Relaxed structures from a DFT study of Mo substituting for Si at the coincidence interface of tetragonal MoSi2(110) with TiN(001)

They can include metastable forms and reference structures, such as a clean host or a free molecule. Learned potentials proposed many of the starting structures, and made any amorphous part.

A periodic cell (Mo37N48Si71Ti48), relaxed in r2SCAN with the first 42 atoms held:
204
Lattice="9.0347 0 0 -2.2909 11.755 0 0 0 22.8702" pbc="T T T"
N 0.234 2.967 19.016
N 0.354 5.9 19.038
N 3.402 5.889 19.049
N 6.381 5.885 19.012
N 0.542 8.801 19.038
N 3.549 8.817 19.012
N 6.528 8.812 19.049
N 0.661 11.735 19.016
Ti 1.741 4.432 19.087
Ti 7.868 4.49 19.138
Ti 1.939 7.335 19.089
Ti -1.043 7.367 19.089
Ti 2.062 10.212 19.138
Ti -0.845 10.27 19.087
N 3.169 2.986 19.243
N 6.285 2.974 19.232
Ti 4.832 4.366 19.161
Ti 5.098 10.336 19.161
N -2.274 11.716 19.243
N 3.646 11.728 19.232
Ti 4.453 1.367 19.298
Ti 7.768 1.58 19.298
Ti 4.965 7.351 19.362
Ti 1.593 1.473 19.489
Mo 2.753 3.388 21.63
Mo -1.858 11.313 21.63
Si 2.808 0.728 21.701
Si 0.378 2.219 21.701
Mo 7.155 3.436 21.716
Si 0.463 4.779 21.66
Si 2.681 6.054 21.713
Si 7.207 6.079 21.724
Si 2.723 8.623 21.724
Si 7.25 8.648 21.713
Si 0.433 9.923 21.66
Mo 2.775 11.266 21.716
Si 7.232 0.849 21.844
Si 4.989 2.098 21.844
Si 4.942 4.861 21.774
Si 4.988 9.841 21.774
Mo 0.448 7.351 21.876
Mo 4.965 7.351 21.97
Si 1.579 0.177 1.062
Si 6.103 0.158 1.122
Mo 3.836 1.474 1.092
Mo 8.379 1.502 1.091
Si 1.602 2.799 1.064
Si 6.113 2.817 1.122
Si -0.694 4.11 1.073
Si 3.813 4.088 1.074
Mo 1.574 5.377 1.123
Si -0.678 6.714 1.119
Si 1.568 8.017 1.118
Mo -0.684 9.354 1.122
Si 1.584 10.619 1.074
Si 6.112 10.643 1.072
Mo 6.099 5.377 1.154
Si 3.816 6.715 1.166
Si 6.109 8.016 1.164
Mo 3.827 9.353 1.153
Si 2.725 0.849 3.37
Si 7.255 0.86 3.376
Si 4.959 2.143 3.369
Si 0.452 2.154 3.37
Mo 7.236 3.449 3.366
Mo 2.71 3.45 3.361
Si 0.458 4.769 3.367
Si 4.971 4.771 3.374
Si 2.687 6.06 3.383
Si 7.212 6.068 3.382
Mo 0.443 7.379 3.383
Mo 4.961 7.38 3.395
Si 2.71 8.689 3.382
Si 7.235 8.697 3.386
Si 0.426 9.988 3.367
Si 4.949 9.985 3.369
Mo -1.825 11.307 3.359
Mo 2.685 11.306 3.366
Si 1.58 0.21 5.628
Si 6.099 0.199 5.614
Mo 3.84 1.512 5.621
Mo 8.371 1.51 5.63
Si 1.586 2.82 5.636
Si 6.109 2.827 5.616
Si -0.687 4.119 5.622
Si 3.815 4.113 5.639
Mo 1.571 5.432 5.635
Mo 6.097 5.428 5.624
Si -0.675 6.748 5.644
Si 3.844 6.744 5.643
Si 1.554 8.04 5.641
Mo -0.696 9.362 5.641
Mo 3.823 9.355 5.628
Si 1.567 10.659 5.618
Si 6.097 10.669 5.62
Si 6.081 8.039 5.652
Si 2.737 0.892 7.912
Si 7.255 0.891 7.864
Si 4.949 2.159 7.877
Mo 2.708 3.46 7.875
Mo 7.23 3.458 7.851
Si 0.467 4.787 7.889
Si 4.963 4.802 7.858
Si 2.691 6.098 7.912
Si 7.218 6.094 7.905
Mo 0.425 7.434 7.896
Mo 4.964 7.407 7.889
Si 2.695 8.709 7.906
Si 0.413 10.021 7.917
Si 4.951 9.995 7.859
Mo -1.819 11.339 7.899
Mo 2.674 11.332 7.852
Si 0.464 2.199 8.025
Si 7.233 8.73 7.964
Si 6.111 0.153 9.986
Si 6.08 2.892 10.006
Si 3.819 4.122 10.033
Mo 6.088 5.405 10.014
Mo 3.831 9.382 10.018
Si 1.534 0.421 10.079
Si -0.67 4.129 10.09
Mo 1.56 5.457 10.052
Si 1.629 10.639 10.108
Si 6.054 10.689 10.06
Mo 3.933 1.496 10.195
Mo 8.239 1.506 10.21
Si -0.667 6.76 10.204
Si 3.804 6.812 10.183
Si 6.096 7.984 10.193
Si 1.545 8.062 10.209
Mo -0.71 9.518 10.253
Mo 1.662 2.97 10.894
Ti 0.632 11.688 12.498
N -0.88 10.178 12.644
Ti -2.243 11.705 12.567
Ti 3.674 11.678 12.637
N 4.599 1.436 12.664
N 7.619 1.443 12.653
Ti 6.24 2.979 12.669
N 1.753 4.3 12.729
Ti 3.413 5.859 12.714
Ti 3.501 8.711 12.693
Ti 6.535 8.81 12.708
N 1.599 1.524 12.764
N 7.795 4.399 12.839
Ti 0.364 5.848 12.795
Ti 6.405 5.899 12.764
N -1.071 7.29 12.836
N 1.97 7.305 12.818
Ti 0.554 8.763 12.807
N 2.098 10.253 12.808
N 5.168 10.286 12.81
Ti 0.021 2.881 12.887
Ti 3.333 2.935 12.877
N 4.79 4.368 12.854
N 4.957 7.33 12.887
Ti 1.586 1.429 14.814
N 0.363 5.846 14.849
N 0.534 8.805 14.844
N 3.546 8.815 14.842
N 6.558 8.809 14.843
Ti 2.143 10.303 14.844
N 0.708 11.741 14.819
N 3.722 11.734 14.846
N 6.738 11.74 14.838
Ti 4.624 1.432 14.889
Ti 7.581 1.408 14.877
N 0.172 2.903 14.911
N 3.198 2.908 14.924
N 6.2 2.904 14.886
Ti 1.791 4.386 14.867
Ti 4.808 4.395 14.932
Ti 7.772 4.381 14.928
N 3.377 5.85 14.855
N 6.376 5.859 14.861
Ti -1.059 7.325 14.896
Ti 1.959 7.321 14.89
Ti 4.962 7.333 14.865
Ti -0.89 10.286 14.871
Ti 5.135 10.287 14.856
Ti -0.002 0.009 17.041
Ti 3.002 0.028 17.009
Ti 6.001 0.001 17.045
N 1.593 1.458 17.013
Ti 0.171 2.889 16.994
Ti 3.184 2.906 17.018
N 1.786 4.398 17.011
N 7.8 4.394 17.047
Ti 0.369 5.872 16.966
Ti 3.415 5.894 17.02
Ti 6.369 5.882 17.009
N 1.958 7.336 17.012
N 4.964 7.349 17.022
N -1.06 7.352 17.013
Ti 0.537 8.823 16.956
Ti 3.562 8.803 17.011
Ti 6.518 8.798 17.015
N -0.892 10.283 16.988
N 2.125 10.288 17.019
N 5.139 10.297 17.042
N 4.602 1.464 17.078
N 7.613 1.451 17.071
Ti 6.211 2.908 17.071
N 4.793 4.383 17.066

A periodic cell (Mo37N48Si71Ti48), relaxed in r2SCAN with the first 42 atoms held:
204
Lattice="9.0347 0 0 -2.2909 11.755 0 0 0 22.8702" pbc="T T T"
N 0.234 2.967 19.016
N 0.354 5.9 19.038
N 3.402 5.889 19.049
N 6.381 5.885 19.012
N 0.542 8.801 19.038
N 3.549 8.817 19.012
N 6.528 8.812 19.049
N 0.661 11.735 19.016
Ti 1.741 4.432 19.087
Ti 7.868 4.49 19.138
Ti 1.939 7.335 19.089
Ti -1.043 7.367 19.089
Ti 2.062 10.212 19.138
Ti -0.845 10.27 19.087
N 3.169 2.986 19.243
N 6.285 2.974 19.232
Ti 4.832 4.366 19.161
Ti 5.098 10.336 19.161
N -2.274 11.716 19.243
N 3.646 11.728 19.232
Ti 4.453 1.367 19.298
Ti 7.768 1.58 19.298
Ti 4.965 7.351 19.362
Ti 1.593 1.473 19.489
Mo 2.753 3.388 21.63
Mo -1.858 11.313 21.63
Si 2.808 0.728 21.701
Si 0.378 2.219 21.701
Mo 7.155 3.436 21.716
Si 0.463 4.779 21.66
Si 2.681 6.054 21.713
Si 7.207 6.079 21.724
Si 2.723 8.623 21.724
Si 7.25 8.648 21.713
Si 0.433 9.923 21.66
Mo 2.775 11.266 21.716
Si 7.232 0.849 21.844
Si 4.989 2.098 21.844
Si 4.942 4.861 21.774
Si 4.988 9.841 21.774
Mo 0.448 7.351 21.876
Mo 4.965 7.351 21.97
Si 1.573 0.176 1.059
Si 6.097 0.155 1.119
Mo 3.83 1.473 1.095
Mo 8.373 1.502 1.095
Si 1.596 2.796 1.058
Si 6.108 2.817 1.118
Si -0.701 4.11 1.07
Si 3.806 4.085 1.069
Mo 1.569 5.374 1.129
Si -0.681 6.714 1.114
Si 1.564 8.016 1.115
Mo -0.688 9.353 1.126
Si 1.581 10.618 1.07
Si 6.108 10.642 1.069
Mo 6.093 5.376 1.156
Si 3.812 6.714 1.162
Si 6.104 8.014 1.162
Mo 3.823 9.35 1.159
Si 2.713 0.844 3.365
Si 7.242 0.856 3.369
Si 4.95 2.138 3.365
Si 0.438 2.15 3.372
Mo 2.699 3.446 3.369
Mo 7.223 3.449 3.373
Si 0.448 4.767 3.363
Si 4.962 4.768 3.363
Si 2.678 6.058 3.379
Si 7.205 6.067 3.37
Mo 0.437 7.377 3.386
Mo 4.954 7.373 3.403
Si 2.701 8.687 3.38
Si 7.227 8.698 3.381
Si 0.417 9.986 3.365
Si 4.939 9.982 3.369
Mo -1.837 11.306 3.364
Mo 2.677 11.303 3.372
Si 1.563 0.205 5.625
Si 6.086 0.195 5.614
Mo 3.819 1.5 5.624
Mo 8.35 1.508 5.635
Si 1.57 2.818 5.642
Si 6.079 2.826 5.624
Si -0.695 4.115 5.615
Si 3.801 4.095 5.595
Mo 1.552 5.426 5.641
Mo 6.096 5.429 5.625
Si -0.687 6.753 5.632
Si 1.54 8.039 5.638
Si 6.069 8.054 5.64
Mo -0.709 9.361 5.642
Mo 3.809 9.352 5.638
Si 1.553 10.656 5.618
Si 6.084 10.668 5.619
Si 3.826 6.724 5.657
Si 2.707 0.855 7.928
Si 7.238 0.886 7.884
Si 4.92 2.116 7.882
Si 0.418 2.164 7.938
Mo 2.679 3.446 7.94
Mo 7.215 3.453 7.862
Si 0.422 4.78 7.907
Si 2.586 6.137 7.943
Si 7.214 6.11 7.886
Mo 0.396 7.423 7.892
Mo 4.946 7.432 7.886
Si 2.665 8.72 7.895
Si 0.391 10.012 7.913
Si 4.927 10.03 7.861
Mo -1.841 11.341 7.91
Mo 2.654 11.34 7.864
Mo 4.886 4.832 7.994
Si 7.21 8.741 7.965
Si 6.114 0.147 10.018
Si 6.004 2.886 10.007
Mo 6.038 5.43 10.037
Mo 3.805 9.373 9.988
Si -0.756 4.183 10.139
Mo 1.457 5.455 10.086
Si 1.608 10.603 10.101
Si 6.042 10.671 10.094
Si 1.516 0.299 10.169
Mo 3.895 1.445 10.227
Mo 8.264 1.537 10.217
Si 1.602 2.793 10.209
Si -0.698 6.795 10.212
Si 3.734 6.84 10.19
Si 1.508 8.048 10.216
Si 6.073 8.028 10.212
Mo -0.713 9.453 10.211
Si 3.735 4.129 10.287
Ti 0.617 11.676 12.442
Ti 0.28 3.004 12.46
Ti 3.433 5.773 12.508
Ti 0.063 0.006 12.598
N 4.532 1.404 12.607
N 7.705 1.515 12.6
Ti 6.373 3.053 12.623
Ti 3.566 11.613 12.635
Ti 3.158 2.898 12.722
Ti 3.513 8.666 12.741
Ti 6.548 8.844 12.725
N -0.885 10.18 12.689
N 7.855 4.431 12.805
Ti 0.405 5.875 12.819
Ti 6.433 5.956 12.832
N -1.06 7.318 12.847
N 1.996 7.308 12.837
Ti 0.543 8.773 12.832
N 2.085 10.232 12.801
N 5.153 10.299 12.81
N 1.597 1.454 12.85
N 1.814 4.43 12.871
N 4.83 4.354 12.888
N 4.964 7.316 12.877
N 6.019 0.002 14.826
Ti 4.612 1.448 14.819
Ti 1.587 1.456 14.825
Ti 7.623 1.45 14.801
N 6.217 2.908 14.844
N 3.552 8.815 14.846
N 6.557 8.82 14.847
Ti 5.128 10.3 14.85
N 0.708 11.745 14.837
N 6.742 11.75 14.825
N 0.194 2.921 14.851
N 3.202 2.912 14.863
Ti 1.802 4.397 14.896
Ti 4.803 4.379 14.878
Ti 7.807 4.364 14.885
N 3.39 5.848 14.883
N 0.374 5.866 14.869
N 6.395 5.859 14.868
Ti -1.055 7.341 14.912
Ti 1.987 7.318 14.909
Ti 4.963 7.332 14.875
N 0.543 8.805 14.86
Ti -0.889 10.295 14.89
Ti 2.147 10.299 14.855
Ti 3.014 0.036 17.015
Ti 6.015 0.019 17.022
Ti 9.031 0.015 17.014
N 1.594 1.463 17.016
N 7.621 1.46 17.045
Ti 0.168 2.886 17.021
Ti 3.197 2.915 17.014
Ti 6.215 2.906 17.047
N 1.795 4.396 17.029
N 7.812 4.391 17.033
Ti 0.374 5.87 16.97
Ti 3.425 5.888 17.042
Ti 6.368 5.88 16.995
N 1.964 7.338 17.017
N 4.966 7.345 17.029
N -1.056 7.352 17.017
Ti 0.536 8.825 16.958
Ti 3.567 8.801 16.999
Ti 6.52 8.806 17.012
N -0.889 10.29 17.002
N 2.125 10.294 17.021
N 5.14 10.303 17.04
N 4.606 1.467 17.053
N 4.798 4.383 17.057

A slab (Mo37N48Si71Ti48), relaxed in r2SCAN with the first 42 atoms held:
204
Lattice="9.0347 0 0 -2.2909 11.755 0 0 0 33.37" pbc="T T F"
N 0.235 2.967 12.846
N 6.382 5.885 12.843
N 3.549 8.816 12.843
N 0.661 11.734 12.846
Ti 1.741 4.432 12.917
N 0.354 5.9 12.868
N 3.402 5.889 12.88
Ti 1.939 7.334 12.92
Ti -1.043 7.367 12.92
N 0.542 8.801 12.868
N 6.528 8.812 12.88
Ti -0.845 10.269 12.917
Ti 4.832 4.366 12.992
Ti 7.868 4.489 12.969
Ti 2.062 10.212 12.969
Ti 5.098 10.335 12.992
Ti 4.453 1.366 13.128
Ti 7.769 1.58 13.128
N 3.169 2.985 13.073
N 6.285 2.974 13.062
N -2.274 11.716 13.073
N 3.646 11.727 13.062
Ti 4.965 7.35 13.192
Ti 1.593 1.473 13.319
Si 2.808 0.728 15.532
Si 0.379 2.218 15.532
Mo 2.753 3.388 15.46
Mo 7.155 3.435 15.546
Si 0.463 4.778 15.491
Si 2.681 6.053 15.543
Si 7.25 8.648 15.543
Si 0.433 9.923 15.491
Mo -1.858 11.313 15.46
Mo 2.775 11.266 15.546
Si 4.943 4.86 15.604
Si 7.207 6.079 15.554
Si 2.724 8.622 15.554
Si 4.988 9.841 15.604
Si 7.232 0.849 15.675
Si 4.99 2.097 15.675
Mo 0.448 7.35 15.706
Mo 4.965 7.35 15.801
N 1.593 1.473 6.526
N 1.776 4.408 6.538
N 4.787 4.405 6.546
N 7.796 4.406 6.53
N -1.058 7.349 6.527
N 1.954 7.352 6.527
N 4.965 7.35 6.494
N -0.88 10.293 6.538
N 2.135 10.295 6.53
N 5.143 10.296 6.546
N 4.609 1.474 6.563
N 7.612 1.472 6.563
Ti 3.01 0.012 6.715
Ti 6.024 0.009 6.737
Ti 9.03 0.007 6.733
Ti 0.176 2.934 6.715
Ti 3.191 2.939 6.733
Ti 6.197 2.937 6.737
Ti 0.357 5.873 6.689
Ti 3.376 5.879 6.695
Ti 6.377 5.875 6.691
Ti 0.539 8.828 6.689
Ti 3.553 8.826 6.691
Ti 6.555 8.822 6.695
N -0.002 0.009 8.731
N 3.007 0.005 8.704
N 6.019 0.007 8.74
Ti 1.593 1.473 8.709
N 0.179 2.941 8.704
N 3.188 2.937 8.731
N 6.202 2.939 8.74
Ti 1.784 4.413 8.734
Ti 4.787 4.408 8.746
Ti 7.793 4.406 8.713
N 0.357 5.878 8.665
N 3.376 5.879 8.685
N 6.379 5.879 8.68
Ti 1.952 7.344 8.713
Ti -1.057 7.357 8.713
Ti 4.965 7.351 8.668
N 0.538 8.823 8.665
N 3.551 8.822 8.68
N 6.554 8.821 8.685
Ti -0.888 10.287 8.734
Ti 2.138 10.296 8.713
Ti 5.143 10.292 8.745
Ti 4.612 1.475 8.763
Ti 7.609 1.471 8.763
Ti 0.01 0.03 10.844
Ti 3.002 0.033 10.816
Ti 0.184 2.913 10.815
Ti 3.177 2.916 10.844
Ti 0.354 5.874 10.782
Ti 3.423 5.909 10.82
Ti 6.372 5.891 10.813
N 1.954 7.344 10.836
N -1.058 7.357 10.836
N 4.965 7.35 10.835
Ti 0.542 8.827 10.782
Ti 3.558 8.809 10.813
Ti 6.507 8.792 10.821
Ti 5.998 0.01 10.877
N 1.593 1.473 10.878
N 4.605 1.479 10.937
N 7.617 1.467 10.937
Ti 6.224 2.936 10.877
N 1.788 4.414 10.852
N 4.79 4.394 10.89
N 7.801 4.409 10.863
N -0.892 10.287 10.852
N 2.129 10.291 10.863
N 5.14 10.307 10.889
Si 6.106 0.144 17.829
Si 1.582 0.163 17.77
Mo 3.84 1.459 17.797
Mo 8.382 1.487 17.797
Si 1.605 2.782 17.77
Si 6.116 2.802 17.83
Si -0.691 4.096 17.781
Si 3.817 4.074 17.78
Mo 1.577 5.361 17.828
Si -0.675 6.698 17.824
Si 1.571 8.001 17.825
Mo -0.681 9.339 17.828
Si 1.587 10.604 17.779
Si 6.114 10.627 17.779
Mo 6.102 5.363 17.86
Si 3.818 6.699 17.872
Si 6.112 8 17.872
Mo 3.829 9.337 17.859
Si 2.731 0.82 20.082
Si 7.255 0.829 20.083
Si 0.456 2.126 20.083
Si 4.969 2.117 20.085
Mo 2.717 3.423 20.071
Mo 7.24 3.424 20.08
Si 0.462 4.74 20.08
Si 4.978 4.742 20.084
Si 2.692 6.032 20.099
Si 7.22 6.04 20.097
Mo 0.448 7.35 20.088
Mo 4.967 7.35 20.104
Si 2.714 8.66 20.095
Si 7.239 8.667 20.095
Si 0.433 9.96 20.08
Si 4.955 9.957 20.084
Mo -1.821 11.278 20.07
Mo 2.692 11.277 20.077
Si 1.589 0.163 22.339
Si 6.108 0.162 22.34
Mo 3.853 1.47 22.331
Mo 8.37 1.474 22.333
Si 1.597 2.78 22.343
Si 3.835 4.076 22.343
Mo 1.579 5.393 22.347
Mo 6.103 5.391 22.346
Si 1.565 7.996 22.346
Mo -0.68 9.306 22.344
Mo 3.832 9.311 22.344
Si 1.576 10.62 22.344
Si 6.094 10.621 22.345
Si 6.115 2.784 22.353
Si -0.679 4.079 22.354
Si -0.668 6.702 22.366
Si 3.847 6.699 22.364
Si 6.088 8.002 22.361
Si 2.738 0.82 24.62
Si 7.255 0.824 24.625
Si 0.446 2.116 24.619
Si 4.961 2.111 24.634
Mo 2.725 3.417 24.576
Mo 7.23 3.421 24.59
Si 4.983 4.744 24.613
Si 2.706 6.029 24.63
Si 7.212 6.034 24.643
Mo 0.438 7.344 24.63
Mo 4.959 7.354 24.593
Si 2.707 8.66 24.643
Si 0.428 9.964 24.615
Si 4.943 9.955 24.624
Mo -1.828 11.276 24.571
Mo 2.693 11.27 24.578
Si 0.458 4.735 24.66
Si 7.223 8.664 24.666
Si 1.555 0.171 26.833
Mo 3.83 1.456 26.782
Mo 8.366 1.47 26.767
Si 1.598 2.798 26.839
Si 3.817 4.036 26.849
Mo 1.578 5.381 26.789
Mo 6.1 5.389 26.781
Mo -0.68 9.32 26.789
Mo 3.828 9.311 26.773
Si 1.604 10.605 26.841
Si 6.114 10.619 26.841
Si 6.078 0.148 26.858
Si 6.138 2.791 26.875
Si 3.855 6.725 26.872
Si -0.708 4.059 26.991
Mo -0.671 6.71 27.002
Si 1.571 7.988 27.021
Si 6.052 7.991 27.005

A slab (Mo37N48Si71Ti48), relaxed in r2SCAN with the first 42 atoms held:
204
Lattice="9.0347 0 0 -2.2909 11.755 0 0 0 33.37" pbc="T T F"
N 0.235 2.967 12.846
N 6.382 5.885 12.843
N 3.549 8.816 12.843
N 0.661 11.734 12.846
Ti 1.741 4.432 12.917
N 0.354 5.9 12.868
N 3.402 5.889 12.88
Ti 1.939 7.334 12.92
Ti -1.043 7.367 12.92
N 0.542 8.801 12.868
N 6.528 8.812 12.88
Ti -0.845 10.269 12.917
Ti 4.832 4.366 12.992
Ti 7.868 4.489 12.969
Ti 2.062 10.212 12.969
Ti 5.098 10.335 12.992
Ti 4.453 1.366 13.128
Ti 7.769 1.58 13.128
N 3.169 2.985 13.073
N 6.285 2.974 13.062
N -2.274 11.716 13.073
N 3.646 11.727 13.062
Ti 4.965 7.35 13.192
Ti 1.593 1.473 13.319
Si 2.808 0.728 15.532
Si 0.379 2.218 15.532
Mo 2.753 3.388 15.46
Mo 7.155 3.435 15.546
Si 0.463 4.778 15.491
Si 2.681 6.053 15.543
Si 7.25 8.648 15.543
Si 0.433 9.923 15.491
Mo -1.858 11.313 15.46
Mo 2.775 11.266 15.546
Si 4.943 4.86 15.604
Si 7.207 6.079 15.554
Si 2.724 8.622 15.554
Si 4.988 9.841 15.604
Si 7.232 0.849 15.675
Si 4.99 2.097 15.675
Mo 0.448 7.35 15.706
Mo 4.965 7.35 15.801
Mo -1.056 7.359 4.812
N 1.596 1.473 6.532
N 1.779 4.403 6.526
N 4.794 4.406 6.539
Ti 0.374 5.873 6.544
N 4.919 7.344 6.53
Ti 6.546 8.834 6.55
N 2.13 10.295 6.522
N 5.143 10.302 6.54
N 4.61 1.474 6.559
N 7.612 1.471 6.566
N 7.785 4.359 6.569
Ti 6.378 5.868 6.576
N 2.001 7.359 6.572
Ti 0.532 8.823 6.561
N -0.869 10.341 6.579
Ti 0.001 0.017 6.736
Ti 3.015 0.018 6.718
Ti 6.027 0.021 6.737
Ti 0.176 2.93 6.718
Ti 3.192 2.933 6.732
Ti 6.194 2.927 6.741
Ti 3.381 5.878 6.701
N -1.06 7.349 6.714
Ti 3.547 8.827 6.697
Ti -1.055 7.355 8.642
N 0.542 8.826 8.646
N 0.006 0.011 8.731
N 3.005 0.002 8.704
N 6.022 0.008 8.737
Ti 1.602 1.48 8.714
N 0.176 2.941 8.704
N 3.19 2.936 8.727
N 6.207 2.943 8.739
Ti 1.778 4.417 8.735
Ti 4.786 4.404 8.75
Ti 7.81 4.436 8.707
N 0.362 5.876 8.653
N 3.38 5.885 8.683
N 6.378 5.877 8.66
Ti 1.923 7.336 8.711
Ti 4.993 7.362 8.664
N 3.551 8.818 8.678
N 6.553 8.824 8.67
Ti -0.899 10.259 8.724
Ti 2.142 10.298 8.72
Ti 5.152 10.291 8.746
Ti 4.611 1.474 8.762
Ti 7.605 1.467 8.765
Ti 0.01 0.028 10.843
Ti 3.001 0.032 10.812
Ti 0.188 2.916 10.813
Ti 3.179 2.926 10.839
N 1.785 4.418 10.845
Ti 0.358 5.874 10.816
Ti 3.422 5.909 10.815
Ti 6.37 5.889 10.829
N 1.953 7.344 10.835
N -1.056 7.359 10.811
N 4.97 7.351 10.834
Ti 0.544 8.828 10.806
Ti 3.559 8.809 10.807
N -0.891 10.284 10.848
Ti 5.997 0.003 10.868
N 1.593 1.472 10.878
N 4.606 1.48 10.938
N 7.618 1.468 10.938
Ti 6.228 2.938 10.871
N 4.798 4.398 10.889
N 7.803 4.412 10.86
Ti 6.509 8.796 10.853
N 2.125 10.289 10.859
N 5.145 10.304 10.885
Si 6.107 0.144 17.829
Si 1.583 0.164 17.77
Mo 3.841 1.459 17.795
Mo 8.383 1.488 17.795
Si 1.606 2.783 17.772
Si 6.117 2.802 17.831
Si -0.689 4.097 17.782
Si 3.818 4.074 17.782
Mo 1.579 5.361 17.828
Si -0.674 6.698 17.827
Si 1.572 8.002 17.824
Mo -0.681 9.34 17.826
Si 1.587 10.604 17.781
Si 6.115 10.627 17.779
Mo 6.103 5.363 17.859
Si 3.819 6.699 17.874
Si 6.113 8 17.872
Mo 3.83 9.339 17.858
Si 2.732 0.821 20.083
Si 7.257 0.83 20.082
Si 0.46 2.127 20.084
Si 4.97 2.118 20.085
Mo 2.721 3.421 20.069
Mo 7.241 3.424 20.079
Si 0.464 4.739 20.085
Si 4.98 4.742 20.089
Si 2.693 6.032 20.1
Si 7.221 6.04 20.098
Mo 0.45 7.349 20.085
Mo 4.968 7.348 20.101
Si 2.713 8.659 20.096
Si 7.241 8.666 20.097
Si 0.435 9.959 20.08
Si 4.957 9.959 20.081
Mo -1.819 11.281 20.065
Mo 2.692 11.278 20.075
Si 1.595 0.163 22.34
Si 6.112 0.164 22.34
Mo 3.855 1.475 22.334
Mo 8.376 1.473 22.331
Si 1.601 2.787 22.348
Si 6.118 2.785 22.347
Mo 1.588 5.378 22.34
Mo -0.687 9.318 22.333
Mo 3.837 9.316 22.329
Si 1.577 10.619 22.341
Si 6.102 10.618 22.339
Si -0.674 4.084 22.362
Si 3.84 4.08 22.353
Mo 6.108 5.39 22.354
Si -0.666 6.699 22.353
Si 3.847 6.7 22.356
Si 1.566 7.995 22.372
Si 6.094 8.001 22.364
Mo 0.484 7.367 24.545
Si 2.742 0.828 24.624
Si 7.259 0.824 24.613
Si 0.457 2.116 24.621
Si 4.969 2.126 24.633
Mo 2.726 3.432 24.589
Mo 7.241 3.414 24.588
Si 5.005 4.757 24.646
Si 2.697 6.037 24.645
Mo 4.961 7.36 24.583
Si 2.717 8.667 24.614
Si 0.426 9.944 24.631
Si 4.954 9.957 24.606
Mo -1.813 11.262 24.574
Mo 2.697 11.28 24.574
Si 0.458 4.773 24.672
Si 7.238 6.047 24.678
Si 7.257 8.63 24.662
Si 1.58 0.089 26.833
Si 6.089 0.15 26.838
Mo 8.387 1.43 26.762
Mo 3.844 1.49 26.782
Si 1.594 2.774 26.84
Si 3.828 4.126 26.837
Mo 1.576 5.38 26.814
Mo 6.118 5.407 26.803
Si 1.56 7.986 26.818
Mo -0.699 9.28 26.807
Mo 3.817 9.335 26.751
Si 1.595 10.635 26.839
Si 6.091 10.61 26.83
Si 6.158 2.78 26.861
Si -0.685 4.02 26.895
Si 3.853 6.759 26.862
Si 6.037 8.018 26.881
